Relaxed surfaces of MnAu3Sn4 (Cmce)

Miller indices refer to the conventional cell with roughly a = 8.7 Å, b = 15.0 Å, c = 5.5 Å. A slab's termination, or an adsorbate's site, needn't be the most stable one. Unless it was free, the lattice is the bulk crystal's, which may come from another functional.

A (010) slab (24 Au, 8 Mn and 32 Sn atoms), relaxed in RPBE with the first 16 atoms held:
64
Lattice="10.5733 0 0 -1.4459 18.97 0 0 0 20.5246" pbc="T T F"
Sn 2.644 0.031 9.464
Sn 6.417 2.39 9.474
Sn -0.359 4.744 9.495
Sn 3.436 7.12 9.485
Sn 7.207 9.516 9.464
Sn 0.408 11.875 9.474
Sn 4.205 14.229 9.495
Sn 8 16.605 9.485
Sn 9.793 1.266 10.813
Sn 3.065 3.515 10.816
Sn 6.799 5.977 10.829
Sn 0.066 8.269 10.824
Sn 3.783 10.751 10.813
Sn 7.628 13 10.816
Sn 0.789 15.462 10.829
Sn 4.63 17.754 10.824
Sn 1.115 2.396 7.299
Sn 8.739 7.115 7.318
Sn 5.679 11.881 7.299
Sn 2.729 16.6 7.318
Sn 7.932 0.005 7.366
Sn 4.927 4.765 7.363
Sn 1.923 9.49 7.366
Sn -1.082 14.25 7.363
Mn 3.762 2.388 8.222
Mn 8.326 11.873 8.222
Mn 9.065 2.395 8.254
Au 7.605 4.713 8.308
Au 2.249 4.796 8.308
Mn 0.787 7.111 8.28
Mn 6.096 7.13 8.254
Mn 3.055 11.88 8.254
Au 1.596 14.198 8.308
Au 6.812 14.281 8.308
Mn 0.086 16.615 8.254
Mn 5.35 16.596 8.28
Au 5.255 0.057 8.352
Au 4.598 9.456 8.354
Au 9.819 9.542 8.352
Au -1.411 18.941 8.354
Au 1.832 1.174 12.073
Au 7.128 1.153 12.078
Au 0.457 3.593 12.092
Au 5.707 3.603 12.085
Au 4.142 5.899 12.083
Au 9.407 5.924 12.084
Au 8.028 8.342 12.061
Au 2.74 8.373 12.077
Au 1.118 10.638 12.078
Au 6.395 10.659 12.073
Au -0.302 13.088 12.085
Au 5.021 13.078 12.092
Au 3.397 15.409 12.084
Au 8.706 15.384 12.083
Au 2.018 17.827 12.061
Au 7.304 17.858 12.077
Sn 4.502 1.244 13.197
Sn 8.345 3.526 13.169
Sn 1.512 6.001 13.162
Sn 5.362 8.258 13.183
Sn 9.066 10.729 13.197
Sn 2.335 13.011 13.169
Sn 6.075 15.486 13.162
Sn -0.648 17.743 13.183

A (010) slab (24 Au, 8 Mn and 32 Sn atoms), relaxed in RPBE with the first 32 atoms held:
64
Lattice="10.5733 0 0 -1.4459 18.97 0 0 0 20.5246" pbc="T T F"
Sn 1.115 2.396 6.049
Sn 5.679 11.881 6.049
Sn 7.932 0.005 6.116
Sn 4.927 4.765 6.113
Sn 8.739 7.115 6.068
Sn 1.923 9.49 6.116
Sn -1.082 14.25 6.113
Sn 2.729 16.6 6.068
Mn 3.762 2.388 6.972
Mn 9.065 2.395 7.004
Mn 0.787 7.111 7.03
Mn 6.096 7.13 7.004
Mn 3.055 11.88 7.004
Mn 8.326 11.873 6.972
Mn 0.086 16.615 7.004
Mn 5.35 16.596 7.03
Au 5.255 0.057 7.102
Au 7.605 4.713 7.058
Au 2.249 4.796 7.058
Au 4.598 9.456 7.104
Au 9.819 9.542 7.102
Au 1.596 14.198 7.058
Au 6.812 14.281 7.058
Au -1.411 18.941 7.104
Sn 2.644 0.031 8.214
Sn 6.417 2.39 8.224
Sn -0.359 4.744 8.245
Sn 3.436 7.12 8.235
Sn 7.207 9.516 8.214
Sn 0.408 11.875 8.224
Sn 4.205 14.229 8.245
Sn 8 16.605 8.235
Sn 9.763 1.303 9.689
Sn 3.091 3.484 9.682
Sn 6.771 6.02 9.691
Sn 0.093 8.224 9.696
Sn 3.753 10.788 9.689
Sn 7.654 12.969 9.682
Sn 0.761 15.505 9.691
Sn 4.657 17.709 9.696
Au 1.821 1.161 10.869
Au 7.111 1.153 10.879
Au 0.466 3.608 10.894
Au 5.726 3.608 10.886
Au 4.126 5.9 10.886
Au 9.398 5.909 10.886
Au 2.753 8.371 10.88
Au 8.034 8.355 10.86
Au 1.102 10.638 10.879
Au 6.384 10.646 10.869
Au -0.284 13.093 10.886
Au 5.03 13.093 10.894
Au 3.388 15.394 10.886
Au 8.69 15.385 10.886
Au 2.024 17.84 10.86
Au 7.317 17.856 10.88
Sn 4.497 1.252 12.005
Sn 8.347 3.523 11.992
Sn 1.509 6.002 11.989
Sn 5.365 8.255 12.001
Sn 9.06 10.737 12.005
Sn 2.338 13.008 11.992
Sn 6.073 15.487 11.989
Sn -0.645 17.74 12.001

A (010) slab with H added as an adsorbate (24 Au, 1 H, 8 Mn and 32 Sn atoms, net moment 0.5 μB), relaxed in RPBE with the first 32 atoms held:
65
Lattice="10.5733 0 0 -1.4459 18.97 0 0 0 20.5246" pbc="T T F"
Sn 4.502 1.244 6.078
Sn 8.345 3.526 6.105
Sn 1.512 6.001 6.113
Sn 5.362 8.258 6.092
Sn 9.066 10.729 6.078
Sn 2.335 13.011 6.105
Sn 6.075 15.486 6.113
Sn -0.648 17.743 6.092
Au 1.832 1.174 7.202
Au 7.128 1.153 7.196
Au 0.457 3.593 7.182
Au 5.707 3.603 7.19
Au 4.142 5.899 7.192
Au 9.407 5.924 7.19
Au 8.028 8.342 7.214
Au 2.74 8.373 7.198
Au 1.118 10.638 7.196
Au 6.395 10.659 7.202
Au -0.302 13.088 7.19
Au 5.021 13.078 7.182
Au 3.397 15.409 7.19
Au 8.706 15.384 7.192
Au 2.018 17.827 7.214
Au 7.304 17.858 7.198
Sn 6.799 5.977 8.445
Sn 0.789 15.462 8.445
Sn 9.793 1.266 8.462
Sn 3.065 3.515 8.459
Sn 0.066 8.269 8.451
Sn 3.783 10.751 8.462
Sn 7.628 13 8.459
Sn 4.63 17.754 8.451
Sn 2.628 0.04 9.937
Sn 3.455 7.068 9.947
Sn 7.2 9.526 9.944
Sn 4.278 14.248 9.923
Sn 8.012 16.518 9.924
Sn 6.397 2.454 9.957
Sn -0.359 4.766 9.962
Sn 0.394 11.936 9.963
Au 5.26 0.073 10.945
Au 9.813 9.569 10.947
Au 9.126 18.916 10.942
Mn 9.068 2.388 11.026
Mn 0.787 7.144 11.016
Au 4.571 9.437 10.952
Mn 3.088 11.884 11.013
Au 1.669 14.241 11.015
Mn 0.107 16.6 11.042
Mn 5.356 16.632 10.977
Mn 3.753 2.41 11.079
Au 2.246 4.776 11.066
Au 7.606 4.752 11.056
Mn 6.11 7.116 11.069
Mn 8.291 11.942 11.077
Au 6.814 14.281 11.362
Sn 1.909 9.525 11.935
Sn 6.47 18.968 11.927
Sn 1.111 2.357 12.01
Sn 4.93 4.761 12.025
Sn 8.753 7.153 12.027
Sn 5.685 11.795 12.048
Sn -1.001 14.227 11.967
Sn 2.771 16.634 11.996
H 5.994 15.691 12.267

A (010) slab with CO added as an adsorbate (24 Au, 1 C, 8 Mn, 1 O and 32 Sn atoms, net moment 2.2 μB), relaxed in RPBE with the first 32 atoms held:
66
Lattice="10.5733 0 0 -1.4459 18.97 0 0 0 20.5246" pbc="T T F"
Sn 4.502 1.244 6.078
Sn 8.345 3.526 6.105
Sn 1.512 6.001 6.113
Sn 5.362 8.258 6.092
Sn 9.066 10.729 6.078
Sn 2.335 13.011 6.105
Sn 6.075 15.486 6.113
Sn -0.648 17.743 6.092
Au 1.832 1.174 7.202
Au 7.128 1.153 7.196
Au 0.457 3.593 7.182
Au 5.707 3.603 7.19
Au 4.142 5.899 7.192
Au 9.407 5.924 7.19
Au 8.028 8.342 7.214
Au 2.74 8.373 7.198
Au 1.118 10.638 7.196
Au 6.395 10.659 7.202
Au -0.302 13.088 7.19
Au 5.021 13.078 7.182
Au 3.397 15.409 7.19
Au 8.706 15.384 7.192
Au 2.018 17.827 7.214
Au 7.304 17.858 7.198
Sn 6.799 5.977 8.445
Sn 0.789 15.462 8.445
Sn 9.793 1.266 8.462
Sn 3.065 3.515 8.459
Sn 0.066 8.269 8.451
Sn 3.783 10.751 8.462
Sn 7.628 13 8.459
Sn 4.63 17.754 8.451
Sn 2.657 0.021 9.945
Sn 6.408 2.432 9.949
Sn 3.521 6.992 9.911
Sn 7.312 9.432 9.894
Sn -0.328 4.732 9.961
Sn 0.593 11.891 9.981
Sn 4.171 14.086 9.981
Sn 8.016 16.59 9.952
Au 4.695 9.353 10.901
Au 5.292 0.055 10.951
Mn 0.839 7.117 10.995
Au -0.684 9.55 10.98
Mn 8.41 11.889 11.025
Au 1.574 14.297 11.035
Au 6.83 14.264 11.025
Mn 5.309 16.553 10.96
Au -1.402 18.952 10.963
Mn 3.762 2.385 11.087
Mn 9.078 2.355 11.053
Au 2.273 4.748 11.062
Au 7.638 4.711 11.058
Mn 6.158 7.059 11.058
Mn 0.102 16.611 11.069
Mn 3.145 11.799 11.152
Sn 2.035 9.513 11.767
Sn 5.689 11.808 11.814
Sn 6.497 18.912 11.945
Sn 4.958 4.726 12.038
Sn 8.795 7.124 12.006
Sn 9.475 14.283 12.008
Sn 1.121 2.372 12.072
Sn 2.721 16.679 12.055
C 2.798 12.34 12.846
O 2.601 12.638 13.968

A (010) slab (24 Au, 8 Mn and 32 Sn atoms), relaxed in RPBE with the first 32 atoms held:
64
Lattice="10.5733 0 0 -1.4459 18.97 0 0 0 20.5246" pbc="T T F"
Sn 4.502 1.244 6.078
Sn 8.345 3.526 6.105
Sn 1.512 6.001 6.113
Sn 5.362 8.258 6.092
Sn 9.066 10.729 6.078
Sn 2.335 13.011 6.105
Sn 6.075 15.486 6.113
Sn -0.648 17.743 6.092
Au 1.832 1.174 7.202
Au 7.128 1.153 7.196
Au 0.457 3.593 7.182
Au 5.707 3.603 7.19
Au 4.142 5.899 7.192
Au 9.407 5.924 7.19
Au 8.028 8.342 7.214
Au 2.74 8.373 7.198
Au 1.118 10.638 7.196
Au 6.395 10.659 7.202
Au -0.302 13.088 7.19
Au 5.021 13.078 7.182
Au 3.397 15.409 7.19
Au 8.706 15.384 7.192
Au 2.018 17.827 7.214
Au 7.304 17.858 7.198
Sn 6.799 5.977 8.445
Sn 0.789 15.462 8.445
Sn 9.793 1.266 8.462
Sn 3.065 3.515 8.459
Sn 0.066 8.269 8.451
Sn 3.783 10.751 8.462
Sn 7.628 13 8.459
Sn 4.63 17.754 8.451
Sn 2.674 0.008 9.943
Sn 7.221 9.511 9.942
Sn 6.414 2.433 9.965
Sn -0.34 4.752 9.962
Sn 3.478 7.076 9.955
Sn 0.389 11.929 9.962
Sn 4.212 14.244 9.969
Sn 8.047 16.561 9.965
Au -1.397 18.954 10.946
Au 5.297 0.052 10.966
Mn 9.087 2.384 11.03
Au 7.619 4.746 11.035
Au 2.27 4.766 11.046
Mn 0.808 7.13 11.005
Au -0.727 9.538 10.951
Au 4.597 9.464 10.954
Mn 3.061 11.874 11.026
Au 6.829 14.251 11.047
Mn 5.377 16.614 11.013
Mn 3.764 2.391 11.087
Mn 6.125 7.12 11.068
Mn 8.324 11.884 11.096
Au 1.596 14.233 11.05
Mn 0.115 16.604 11.087
Sn 7.961 0.007 11.957
Sn 4.946 4.758 12.007
Sn 8.77 7.133 12.027
Sn 1.936 9.498 11.952
Sn 5.675 11.866 12.035
Sn -1.074 14.248 12.027
Sn 2.766 16.617 12.03
Sn 1.123 2.379 12.051
